Relaxed structures from a DFT study of NH3 adsorbed on fluorinated bixbyite In2O3(111), with 10.1 F per nm²

They can include metastable forms and reference structures, such as a clean host or a free molecule. Learned potentials proposed many of the starting structures, and made any amorphous part.

A slab (F18H3In48NO63), relaxed in r2SCAN+rVV10 with the first 40 atoms held:
133
Lattice="14.3236 0 0 -7.1618 12.4046 0 0 0 26" pbc="T T F"
O -0.072 6.263 5
O 1.769 9.211 5
O -1.705 9.331 5
O 3.417 6.011 5.369
O -3.668 6.436 5.37
O 0.243 12.359 5.369
O 10.505 0.03 5.508
O 8.788 2.981 5.468
O 1.933 3.287 5.507
O 5.347 3.3 5.468
O 7.343 6.12 5.468
O 9.039 9.083 5.508
In -0.003 8.268 5.784
In 6.966 1.944 5.857
In 9.152 5.06 5.857
In 5.36 5.396 5.857
In -1.804 5.543 5.966
In 3.259 8.071 5.965
In -1.462 11.191 5.966
In 10.611 2.016 6.104
In 3.6 2.203 6.105
In 1.517 5.307 6.093
In 7.268 8.181 6.105
In -3.327 8.433 6.094
In 1.802 11.065 6.093
In 0.326 2.225 6.333
In -5.4 11.005 6.333
In 5.066 11.575 6.333
O 1.904 0.682 6.372
O 12.775 1.308 6.37
O 6.798 10.41 6.373
O 5.116 0.781 6.595
O 11.085 4.04 6.595
O 5.277 7.579 6.595
O -0.346 4.232 6.854
O 3.665 9.989 6.854
O -3.326 10.585 6.854
O 1.596 7.308 7.069
O -1.633 7.364 7.07
O 0.03 10.133 7.069
O 7.26 2.199 7.915
O 5.411 5.049 7.949
O 8.81 5.152 7.92
O 10.55 1.807 8.211
O 3.44 2.364 8.197
O 7.462 8.194 8.233
O 1.911 4.912 8.364
O -3.924 8.288 8.368
O 1.978 11.607 8.357
O 0.305 2 8.51
O -5.613 11.15 8.49
O 5.311 11.678 8.47
In 5.352 1.28 8.742
In 12.577 1.351 8.78
In 10.51 4.043 8.75
In 5.602 7.086 8.804
In 6.863 10.198 8.828
In 2.059 0.861 8.874
In 7.147 4.073 8.963
In 0.021 4.183 8.996
In -3.592 10.301 8.973
In 3.558 10.325 8.973
In 8.732 1.158 9.099
In 1.766 6.98 9.116
In 8.929 6.951 9.143
In -2.059 7.39 9.126
In 0.25 10.476 9.138
In 3.775 4.258 9.173
O -1.953 3.406 9.54
O 5.176 9.054 9.533
O -3.241 12.328 9.512
O -0.272 6.34 9.613
O -1.593 9.476 9.573
O 6.854 0.092 9.656
O 10.796 5.93 9.795
O 3.785 6.476 9.764
O 1.815 9.049 9.752
O 5.516 3.046 9.907
O 8.933 3.253 9.949
O 7.126 5.94 9.91
O 12.72 0.936 10.895
O 1.762 0.803 10.977
O 7.172 10.468 10.972
O 3.704 10.809 11.043
O 3.122 3.622 11.05
O -3.839 10.162 11.136
O 9.054 0.85 11.178
O 0.099 4.052 11.151
O 8.792 7.523 11.234
F 1.748 6.337 11.315
O -2 7.472 11.555
F 5.864 7.502 11.637
O 0.128 10.571 11.57
In -1.64 2.969 11.672
F 5.264 5.141 11.735
In -1.742 9.504 11.739
In -3.674 12.255 11.728
In 0.07 0.034 11.844
In 7.127 0.229 11.85
In -0.331 6.165 11.81
In 5.349 9.565 11.781
In 3.793 6.566 11.929
In 1.982 9.623 11.924
O 5.199 0.957 12.046
In 4.889 3.012 12.007
F 7.093 3.597 11.968
In 7.38 5.921 12.01
In 10.544 6.464 11.967
In 10.886 0.211 12.073
In 9.107 2.946 12.072
In 8.776 9.395 12.161
F -2.143 4.977 12.421
In 1.669 3.611 12.491
O 9.238 5.002 12.501
F 0.389 8.133 12.516
O 3.609 8.509 12.529
O 11.002 2.236 12.639
F -0.014 2.007 12.921
F -5.447 11.438 13.015
F 5.529 11.625 12.977
F -2.281 10.952 13.086
F 6.988 9.203 13.236
F 2.371 11.341 13.228
F 7.845 1.586 13.342
F 2.881 2.19 13.343
F 3.107 5.153 13.309
F -4.095 8.239 13.283
F 0.447 5.101 13.47
F 6.641 5.944 13.867
N 5.409 3.408 14.111
H 5.796 4.36 14.195
H 6.13 2.745 14.384
H 4.606 3.304 14.72
